Relaxed structures: Fr3TeSe

One point defect at a time was put into Fr3TeSe: Se vacancy; Te-on-Se antisite. The perfect cell has 30 atoms. Its lattice was held, and the atoms relaxed.

Fr3TeSe (P-6), relaxed in PBEsol:
{"group": "P-6", "cell": {"a": 9.718, "c": 5.876}, "sites": [["Fr", "3j", 0.0329, 0.2823, 0], ["Fr", "3k", 0.4179, 0.3805, 0.5], ["Se", "2h", "1/3", "2/3", 0.2052], ["Te", "1b", 0, 0, 0.5], ["Te", "1e", "2/3", "1/3", 0]]}

A neutral Se vacancy in Fr3TeSe (P-6), 30-atom cell, relaxed in PBEsol:
{"group": "R3", "cell": {"a": 16.831, "c": 17.627}, "sites": [["Fr", "9b", 0.0648, 0.2217, 0.3323], ["Fr", "9b", 0.0671, 0.2182, 0.9999], ["Fr", "9b", 0.0677, 0.2124, 0.6644], ["Fr", "9b", 0.1756, 0.7385, 0.8309], ["Fr", "9b", 0.1782, 0.7365, 0.1697], ["Fr", "9b", 0.1793, 0.7395, 0.5007], ["Se", "3a", 0, 0, 0.1036], ["Se", "3a", 0, 0, 0.2407], ["Se", "3a", 0, 0, 0.5632], ["Se", "3a", 0, 0, 0.7633], ["Se", "3a", 0, 0, 0.9032], ["Te", "9b", 0.0002, 0.3349, 0.8339], ["Te", "9b", 0.0016, 0.6723, 0.333]]}

A neutral Te-on-Se antisite in Fr3TeSe (P-6), 30-atom cell, relaxed in PBEsol:
{"group": "R3", "cell": {"a": 16.831, "c": 17.627}, "sites": [["Fr", "9b", 0.0661, 0.2181, 0], ["Fr", "9b", 0.0685, 0.2194, 0.6664], ["Fr", "9b", 0.0707, 0.2269, 0.33], ["Fr", "9b", 0.1742, 0.7408, 0.1686], ["Fr", "9b", 0.1769, 0.7376, 0.5], ["Fr", "9b", 0.1785, 0.7399, 0.8347], ["Se", "3a", 0, 0, 0.0988], ["Se", "3a", 0, 0, 0.236], ["Se", "3a", 0, 0, 0.5731], ["Se", "3a", 0, 0, 0.7652], ["Se", "3a", 0, 0, 0.9023], ["Te", "3a", 0, 0, 0.4261], ["Te", "9b", 0.0002, 0.6689, 0.0012], ["Te", "9b", 0.002, 0.3344, 0.4987]]}

A neutral Te-on-Se antisite in Fr3TeSe (P-6), 30-atom cell, relaxed in r2SCAN:
{"group": "R3", "cell": {"a": 17.12, "c": 18.22}, "sites": [["Fr", "9b", 0.0644, 0.2165, 0.6666], ["Fr", "9b", 0.0675, 0.2181, 0.3328], ["Fr", "9b", 0.07, 0.2262, 0.9964], ["Fr", "9b", 0.1733, 0.7404, 0.8355], ["Fr", "9b", 0.1758, 0.7368, 0.1667], ["Fr", "9b", 0.1781, 0.7398, 0.5019], ["Se", "3a", 0, 0, 0.2372], ["Se", "3a", 0, 0, 0.4342], ["Se", "3a", 0, 0, 0.5665], ["Se", "3a", 0, 0, 0.7675], ["Se", "3a", 0, 0, 0.9001], ["Te", "3a", 0, 0, 0.095], ["Te", "9b", 0.0002, 0.6693, 0.6682], ["Te", "9b", 0.0023, 0.3343, 0.165]]}
